Relaxed structures: I-42d AgGaTe2(110) on Cmc21 K2S3(010)

3 cells of AgGaTe2(110) on 3 of K2S3(010), with [1-11] along [001]; the film is strained by +2.3% and −3.2% in the plane and +0.1% along its normal. The learned potential PET-MAD placed the film on the substrate, for up to three pairs of terminations. DFT then relaxed up to 6 Å on each side of the interface, with the rest of the substrate held and the rest of the film rigid, and the same atoms of each slab alone.

The interface (30 Ag, 30 Ga, 48 K, 72 S and 60 Te atoms), relaxed in r2SCAN+rVV10:
240
Lattice="0 7.3464 0 -21.8166 0 0 0 0 56" pbc="T T F"
K -14.557 7.215 7.274
K -7.285 7.215 7.274
K -0.013 7.215 7.274
K -18.189 2.218 7.426
K -10.917 2.218 7.426
K -3.644 2.218 7.426
S -19.853 4.879 7.874
S -16.512 4.864 7.882
S -12.581 4.879 7.874
S -9.239 4.864 7.882
S -5.309 4.879 7.874
S -1.967 4.864 7.882
S -18.179 6.049 8.309
S -10.907 6.049 8.309
S -3.635 6.049 8.309
S -14.547 2.369 9.226
S -7.275 2.369 9.226
S -0.003 2.369 9.226
S -20.142 1.192 9.672
S -16.228 1.197 9.668
S -12.87 1.192 9.672
S -8.955 1.197 9.668
S -5.597 1.192 9.672
S -1.683 1.197 9.668
K -14.543 5.654 10.269
K -7.271 5.654 10.269
K 0.001 5.654 10.269
K -18.185 3.748 10.543
K -10.913 3.748 10.543
K -3.641 3.748 10.543
K -18.18 0.01 12.01
K -10.908 0.01 12.01
K -3.636 0.01 12.01
K -14.544 2.042 12.31
K -7.272 2.042 12.31
K 0 2.042 12.31
S -20.153 4.859 12.858
S -16.208 4.859 12.858
S -12.881 4.859 12.858
S -8.936 4.859 12.858
S -5.609 4.859 12.858
S -1.663 4.859 12.858
S -14.544 6.037 13.309
S -7.272 6.037 13.309
S 0 6.037 13.309
S -18.18 2.363 14.18
S -10.908 2.363 14.18
S -3.636 2.363 14.18
S -19.844 1.186 14.63
S -16.517 1.186 14.63
S -12.572 1.186 14.63
S -9.245 1.186 14.63
S -5.3 1.186 14.63
S -1.973 1.186 14.63
K -18.18 5.715 15.179
K -10.908 5.715 15.179
K -3.636 5.715 15.179
K -14.544 3.683 15.478
K -7.272 3.683 15.478
K 0 3.683 15.478
K -14.544 0.01 16.946
K -7.272 0.01 16.946
K 0 0.01 16.946
K -18.18 2.042 17.246
K -10.908 2.042 17.246
K -3.636 2.042 17.246
S -19.844 4.859 17.794
S -16.517 4.859 17.794
S -12.572 4.859 17.794
S -9.245 4.859 17.794
S -5.3 4.859 17.794
S -1.973 4.859 17.794
S -18.18 6.037 18.245
S -10.908 6.037 18.245
S -3.636 6.037 18.245
S -14.544 2.363 19.115
S -7.272 2.363 19.115
S 0 2.363 19.115
S -20.153 1.186 19.566
S -16.208 1.186 19.566
S -12.881 1.186 19.566
S -8.936 1.186 19.566
S -5.609 1.186 19.566
S -1.663 1.186 19.566
K -14.544 5.715 20.114
K -7.272 5.715 20.114
K 0 5.715 20.114
K -18.18 3.665 20.427
K -10.908 3.679 20.45
K -3.641 3.699 20.355
K -18.161 0.001 21.821
K -3.59 7.298 21.841
K -10.974 7.342 21.859
K -0.058 1.965 22.129
K -14.539 1.981 22.187
K -7.106 2.146 22.191
S -20.214 4.8 22.67
S -16.208 4.816 22.696
S -1.738 4.772 22.662
S -12.867 4.827 22.791
S -8.908 4.906 22.786
S -5.548 4.942 22.948
S -14.557 6.013 23.186
S -0.076 5.952 23.152
S -7.258 6.121 23.203
S -18.262 2.294 24.026
S -10.831 2.392 24.105
S -9.181 1.133 24.191
S -19.901 1.025 24.318
S -16.587 1.126 24.435
S -2.188 1.122 24.43
S -12.489 1.21 24.521
S -3.825 2.371 24.521
K -18.237 5.781 24.896
K -21.712 3.381 25.094
K -14.664 3.473 25.231
K -11.037 5.814 25.191
K -3.297 5.665 25.261
K -7.576 3.82 25.475
S -5.104 1.786 26.091
Te -9.045 0.863 27.185
Te -16.169 5.795 27.631
Te -1.832 3.357 27.796
Te -19.583 0.859 27.981
Ga -4.358 2.905 27.986
Te -12.282 3.349 28.109
Te -5.321 5.432 28.053
Ag -0.445 1.157 28.563
Ag -7.943 6.192 28.64
Ga -18.454 5.968 28.704
Ag -14.943 3.697 28.839
Ga -10.928 1.192 28.867
Ag -8.395 1.551 29.892
Te -5.505 1.751 30.08
Ag -0.938 4.179 30.221
Te -19.888 4.422 30.188
Ag -15.39 6.569 30.156
Ga -4.47 6.696 30.198
Te -12.583 6.976 30.198
Ga -18.916 1.974 30.273
Ga -11.635 4.565 30.321
Te -1.79 6.837 30.313
Te -16.262 1.903 30.407
Te -8.998 4.354 30.38
Te -19.966 0.785 32.395
Ag -4.457 2.905 32.359
Te -12.626 3.242 32.395
Te -5.332 5.541 32.416
Ga -0.803 0.638 32.461
Ga -15.253 3.089 32.518
Ga -7.96 5.525 32.508
Ag -18.931 5.577 32.536
Ag -11.598 0.668 32.575
Te -8.84 0.652 32.56
Te -1.679 3.091 32.613
Te -16.166 5.542 32.593
Ag -18.902 1.838 34.717
Te -16.154 1.887 34.662
Ag -11.63 4.287 34.717
Te -8.882 4.336 34.662
Ag -4.357 6.735 34.717
Te -1.61 6.785 34.662
Ga -8.02 1.877 34.756
Te -5.383 1.938 34.823
Ga -0.748 4.326 34.756
Te -19.928 4.387 34.823
Ga -15.293 6.775 34.756
Te -12.656 6.836 34.823
Te -9.019 0.705 36.893
Te -1.747 3.153 36.893
Te -16.292 5.602 36.893
Ag -0.714 0.607 36.995
Ga -11.655 0.653 36.966
Ag -15.259 3.055 36.995
Ga -4.383 3.102 36.966
Ag -7.987 5.504 36.995
Ga -18.927 5.551 36.966
Te -19.784 0.666 37.055
Te -12.511 3.115 37.055
Te -5.239 5.563 37.055
Te -5.246 1.887 39.138
Te -19.791 4.336 39.138
Te -12.518 6.785 39.138
Ag -7.994 1.838 39.192
Ga -18.929 1.877 39.231
Ga -11.656 4.326 39.231
Ag -0.721 4.287 39.192
Ag -15.266 6.735 39.192
Ga -4.384 6.775 39.231
Te -16.292 1.938 39.299
Te -9.02 4.387 39.299
Te -1.747 6.836 39.299
Te -19.928 0.705 41.369
Ga -0.747 0.653 41.441
Ga -15.291 3.102 41.441
Te -12.655 3.153 41.369
Ga -8.019 5.551 41.441
Te -5.383 5.602 41.369
Ag -11.623 0.607 41.47
Te -8.875 0.666 41.53
Ag -4.351 3.055 41.47
Te -1.603 3.115 41.53
Ag -18.895 5.504 41.47
Te -16.147 5.563 41.53
Te -16.154 1.887 43.613
Te -8.882 4.336 43.613
Te -1.61 6.785 43.613
Ag -18.902 1.838 43.667
Ga -8.02 1.877 43.706
Ag -11.63 4.287 43.667
Ga -0.748 4.326 43.706
Ag -4.357 6.735 43.667
Ga -15.293 6.775 43.706
Te -5.383 1.938 43.774
Te -19.928 4.387 43.774
Te -12.656 6.836 43.774
Te -9.025 0.617 45.779
Te -1.752 3.065 45.779
Te -16.297 5.514 45.779
Ga -11.658 0.743 45.885
Ga -4.385 3.192 45.885
Ga -18.93 5.641 45.885
Te -19.925 0.714 45.993
Te -12.652 3.162 45.993
Te -5.38 5.611 45.993
Ag -0.969 0.353 46.193
Ag -15.514 2.802 46.193
Ag -8.241 5.25 46.193
Ag -7.832 2.39 47.467
Ag -0.56 4.839 47.467
Ag -15.104 7.288 47.467
Ga -18.533 2.226 47.586
Ga -11.261 4.675 47.586
Ga -3.988 7.124 47.586
Te -5.135 2.044 48.111
Te -19.679 4.492 48.111
Te -12.407 6.941 48.111
Te -16.312 2.018 48.727
Te -9.04 4.466 48.727
Te -1.767 6.915 48.727

The strained slab of I-42d AgGaTe2(110) alone (30 Ag, 30 Ga and 60 Te atoms), relaxed in r2SCAN+rVV10:
120
Lattice="0 7.3464 0 -21.8166 0 0 0 0 34.56" pbc="T T F"
Te -9.064 0.758 6.651
Te -1.792 3.207 6.651
Te -16.337 5.656 6.651
Te -19.698 0.807 7.277
Te -12.426 3.257 7.277
Te -5.154 5.706 7.277
Ga -11.268 0.99 7.811
Ga -3.996 3.439 7.811
Ga -18.541 5.887 7.811
Ag -0.554 1.179 7.935
Ag -15.098 3.628 7.935
Ag -7.826 6.077 7.936
Ag -8.238 1.564 9.154
Ag -0.966 4.012 9.154
Ag -15.51 6.462 9.155
Te -5.379 1.94 9.409
Te -19.924 4.388 9.409
Te -12.651 6.838 9.409
Ga -18.927 1.966 9.487
Ga -11.655 4.416 9.487
Ga -4.383 6.865 9.487
Te -16.288 1.835 9.599
Te -9.016 4.283 9.599
Te -1.743 6.732 9.599
Te -19.919 0.734 11.608
Te -12.647 3.183 11.608
Te -5.375 5.632 11.608
Ag -11.615 0.62 11.735
Te -8.857 0.638 11.745
Ga -0.738 0.61 11.699
Ga -15.283 3.059 11.699
Ag -4.343 3.069 11.735
Te -1.585 3.087 11.745
Ag -18.888 5.517 11.735
Te -16.13 5.536 11.745
Ga -8.01 5.508 11.699
Ag -18.907 1.82 13.919
Te -16.159 1.869 13.865
Ag -11.635 4.269 13.919
Te -8.887 4.318 13.865
Ag -4.362 6.718 13.919
Te -1.615 6.767 13.865
Ga -8.025 1.859 13.958
Te -5.388 1.92 14.026
Ga -0.753 4.308 13.958
Te -19.933 4.369 14.026
Ga -15.298 6.757 13.958
Te -12.661 6.818 14.026
Te -9.024 0.687 16.096
Te -1.752 3.135 16.096
Te -16.297 5.584 16.096
Ga -11.66 0.636 16.168
Ag -0.72 0.589 16.197
Ag -15.264 3.037 16.197
Ga -4.388 3.084 16.168
Ga -18.933 5.533 16.168
Ag -7.992 5.486 16.197
Te -19.788 0.648 16.258
Te -12.516 3.097 16.258
Te -5.244 5.545 16.258
Te -5.251 1.869 18.34
Te -19.796 4.318 18.34
Te -12.523 6.767 18.34
Ag -7.999 1.82 18.395
Ga -18.934 1.859 18.433
Ga -11.661 4.308 18.433
Ag -0.726 4.269 18.395
Ag -15.271 6.718 18.395
Ga -4.389 6.757 18.433
Te -16.297 1.92 18.501
Te -9.024 4.369 18.501
Te -1.752 6.818 18.501
Ga -0.752 0.636 20.644
Te -19.933 0.687 20.571
Ga -15.296 3.084 20.644
Te -12.661 3.135 20.571
Ga -8.024 5.533 20.644
Te -5.388 5.584 20.571
Ag -11.628 0.589 20.673
Te -8.88 0.648 20.733
Ag -4.356 3.037 20.673
Te -1.608 3.097 20.733
Ag -18.9 5.486 20.673
Te -16.152 5.545 20.733
Te -16.159 1.869 22.815
Te -8.887 4.318 22.815
Te -1.615 6.767 22.815
Ag -18.907 1.82 22.87
Ga -8.025 1.859 22.909
Ag -11.635 4.269 22.87
Ga -0.753 4.308 22.909
Ag -4.362 6.718 22.87
Ga -15.298 6.757 22.909
Te -5.388 1.92 22.976
Te -19.933 4.369 22.976
Te -12.661 6.818 22.976
Te -9.03 0.599 24.981
Te -1.758 3.047 24.981
Te -16.302 5.496 24.981
Ga -11.663 0.725 25.087
Ga -4.391 3.174 25.087
Ga -18.935 5.623 25.087
Te -19.93 0.696 25.196
Te -12.657 3.144 25.196
Te -5.385 5.593 25.196
Ag -0.974 0.335 25.395
Ag -15.519 2.784 25.395
Ag -8.246 5.232 25.395
Ag -7.837 2.373 26.67
Ag -0.565 4.821 26.67
Ag -15.109 7.27 26.67
Ga -18.538 2.208 26.788
Ga -11.266 4.657 26.788
Ga -3.993 7.106 26.788
Te -5.14 2.026 27.313
Te -19.684 4.475 27.313
Te -12.412 6.923 27.313
Te -16.317 2 27.93
Te -9.044 4.449 27.93
Te -1.772 6.897 27.93

The interface (30 Ag, 30 Ga, 48 K, 72 S and 60 Te atoms), relaxed in r2SCAN+rVV10:
240
Lattice="0 7.3464 0 -21.8166 0 0 0 0 56" pbc="T T F"
S -21.803 2.17 7.132
S -14.531 2.17 7.132
S -7.259 2.17 7.132
S -16.252 1.124 7.644
S -8.979 1.124 7.644
S -1.707 1.124 7.644
S -20.107 1.093 7.663
S -12.834 1.093 7.663
S -5.562 1.093 7.663
K -14.551 5.798 7.942
K -7.279 5.798 7.942
K -0.006 5.798 7.942
K -18.195 3.394 8.561
K -10.923 3.394 8.561
K -3.651 3.394 8.561
K -18.176 7.344 9.982
K -10.904 7.344 9.982
K -3.632 7.344 9.982
K -14.543 2.008 10.185
K -7.271 2.008 10.185
K 0.001 2.008 10.185
S -16.225 4.847 10.623
S -8.953 4.847 10.623
S -1.681 4.847 10.623
S -20.142 4.85 10.625
S -12.87 4.85 10.625
S -5.598 4.85 10.625
S -14.55 6.008 11.088
S -7.278 6.008 11.088
S -0.005 6.008 11.088
S -18.182 2.368 12.038
S -10.91 2.368 12.038
S -3.637 2.368 12.038
S -19.844 1.186 12.489
S -16.517 1.186 12.489
S -12.572 1.186 12.489
S -9.245 1.186 12.489
S -5.3 1.186 12.489
S -1.973 1.186 12.489
K -18.18 5.715 13.037
K -10.908 5.715 13.037
K -3.636 5.715 13.037
K -14.544 3.683 13.337
K -7.272 3.683 13.337
K 0 3.683 13.337
K -14.544 0.01 14.804
K -7.272 0.01 14.804
K 0 0.01 14.804
K -18.18 2.042 15.104
K -10.908 2.042 15.104
K -3.636 2.042 15.104
S -19.844 4.859 15.653
S -16.517 4.859 15.653
S -12.572 4.859 15.653
S -9.245 4.859 15.653
S -5.3 4.859 15.653
S -1.973 4.859 15.653
S -18.18 6.037 16.103
S -10.908 6.037 16.103
S -3.636 6.037 16.103
S -14.544 2.363 16.974
S -7.272 2.363 16.974
S 0 2.363 16.974
S -20.153 1.186 17.424
S -16.208 1.186 17.424
S -12.881 1.186 17.424
S -8.936 1.186 17.424
S -5.609 1.186 17.424
S -1.663 1.186 17.424
K -14.544 5.715 17.973
K -7.272 5.715 17.973
K 0 5.715 17.973
K -18.18 3.683 18.273
K -10.908 3.683 18.273
K -3.636 3.683 18.273
K -18.18 0.01 19.74
K -10.908 0.01 19.74
K -3.636 0.01 19.74
K -14.544 2.042 20.04
K -7.272 2.042 20.04
K 0 2.042 20.04
S -20.153 4.859 20.588
S -16.208 4.859 20.588
S -12.881 4.859 20.588
S -8.936 4.859 20.588
S -5.609 4.859 20.588
S -1.663 4.859 20.588
S -21.811 6.046 21.044
S -7.274 6.049 21.032
S -14.547 6.052 21.021
S -10.847 2.337 21.983
S -18.207 2.383 21.996
S -3.605 2.29 22.092
S -16.522 1.222 22.409
S -12.554 1.199 22.385
S -9.207 1.13 22.456
S -5.282 1.113 22.495
S -1.921 1.114 22.532
S -19.872 1.201 22.49
K -10.93 5.718 22.724
K -3.588 5.741 22.887
K -7.257 3.609 23.012
K -0.118 3.65 23.086
K -18.219 5.77 23.098
K -14.474 3.727 23.164
K -14.389 7.24 24.583
K -21.729 7.276 24.912
S -9.171 4.704 24.999
K -7.282 7.17 25.036
K -17.997 2.312 25.13
S -5.326 4.693 25.068
K -10.955 2.042 25.204
K -3.654 1.947 25.254
S -16.244 5.015 25.354
S -20.3 4.431 25.455
S -12.47 4.778 25.539
S -10.725 5.913 25.599
S -2.021 4.754 25.868
S -3.923 5.742 26.105
S -17.051 6.697 26.285
Te -6.167 2.289 27.649
Te -20.413 5.429 27.646
Te -13.246 0.381 27.812
Ga -1.208 5.164 28.043
Ga -15.785 0.036 28.1
Te -2.031 0.332 28.179
Ag -12.399 5.104 28.194
Te -16.685 2.541 28.268
Te -9.361 4.902 28.455
Ag -4.734 0.328 28.819
Ga -8.258 2.668 28.999
Ag -19.242 3.342 28.98
Ag -5.006 3.277 29.993
Te -2.224 3.847 30.135
Ag -12.431 1.032 30.316
Te -16.611 6.124 30.291
Te -20.421 1.29 30.42
Ga -1.254 1.417 30.417
Ga -15.773 3.657 30.418
Te -13.137 3.719 30.438
Te -9.594 1.097 30.502
Ag -19.309 6.04 30.5
Te -5.889 5.961 30.585
Ga -8.546 6.056 30.598
Te -2.223 0.117 32.5
Ga -19.405 2.385 32.627
Te -5.676 2.415 32.646
Te -16.785 2.497 32.566
Ga -12.196 4.843 32.611
Ag -1.329 4.845 32.598
Ag -15.798 7.271 32.649
Ga -4.868 7.272 32.627
Ag -8.412 2.339 32.669
Te -20.366 4.833 32.724
Te -9.559 4.85 32.678
Te -13.049 7.305 32.752
Te -20.302 1.203 34.802
Te -13.029 3.652 34.802
Te -5.757 6.101 34.802
Ga -12.168 1.193 34.896
Ag -1.232 1.154 34.857
Ag -15.777 3.603 34.857
Ga -4.895 3.642 34.896
Ga -19.44 6.091 34.896
Ag -8.505 6.051 34.857
Te -9.531 1.254 34.963
Te -2.258 3.703 34.963
Te -16.803 6.152 34.963
Te -13.166 0.021 37.033
Te -5.894 2.469 37.033
Te -20.439 4.918 37.033
Ag -19.406 2.371 37.135
Ga -8.53 2.418 37.106
Ag -12.134 4.82 37.135
Ga -1.258 4.867 37.106
Ga -15.802 7.316 37.106
Ag -4.862 7.269 37.135
Te -16.659 2.43 37.195
Te -9.386 4.879 37.195
Te -2.114 7.328 37.195
Ag -12.141 1.154 39.332
Te -9.393 1.203 39.278
Ag -4.869 3.603 39.332
Te -2.121 3.652 39.278
Ag -19.413 6.051 39.332
Te -16.665 6.101 39.278
Ga -1.259 1.193 39.371
Te -20.439 1.254 39.439
Ga -15.804 3.642 39.371
Te -13.167 3.703 39.439
Ga -8.531 6.091 39.371
Te -5.894 6.152 39.439
Te -2.258 0.021 41.509
Te -16.803 2.469 41.509
Te -9.53 4.918 41.509
Ga -19.439 2.418 41.581
Ag -8.498 2.371 41.61
Ag -1.226 4.82 41.61
Ga -12.166 4.867 41.581
Ag -15.77 7.269 41.61
Ga -4.894 7.316 41.581
Te -5.75 2.43 41.67
Te -20.295 4.879 41.67
Te -13.022 7.328 41.67
Te -20.302 1.203 43.753
Ga -12.168 1.193 43.846
Ag -1.232 1.154 43.808
Ag -15.777 3.603 43.808
Ga -4.895 3.642 43.846
Te -13.029 3.652 43.753
Ga -19.44 6.091 43.846
Ag -8.505 6.051 43.808
Te -5.757 6.101 43.753
Te -9.531 1.254 43.914
Te -2.258 3.703 43.914
Te -16.803 6.152 43.914
Te -5.9 2.381 45.919
Te -20.444 4.83 45.919
Te -13.172 7.279 45.919
Ga -15.805 0.059 46.025
Ga -8.533 2.508 46.025
Ga -1.26 4.957 46.025
Te -2.255 0.029 46.133
Te -16.799 2.478 46.133
Te -9.527 4.927 46.133
Ag -19.661 2.118 46.333
Ag -12.388 4.566 46.333
Ag -5.116 7.015 46.333
Ag -11.979 1.706 47.608
Ag -4.707 4.155 47.608
Ag -19.252 6.604 47.608
Ga -0.863 1.542 47.726
Ga -15.408 3.991 47.726
Ga -8.136 6.44 47.726
Te -9.282 1.36 48.251
Te -2.01 3.808 48.251
Te -16.554 6.257 48.251
Te -20.459 1.334 48.868
Te -13.187 3.782 48.868
Te -5.914 6.231 48.868
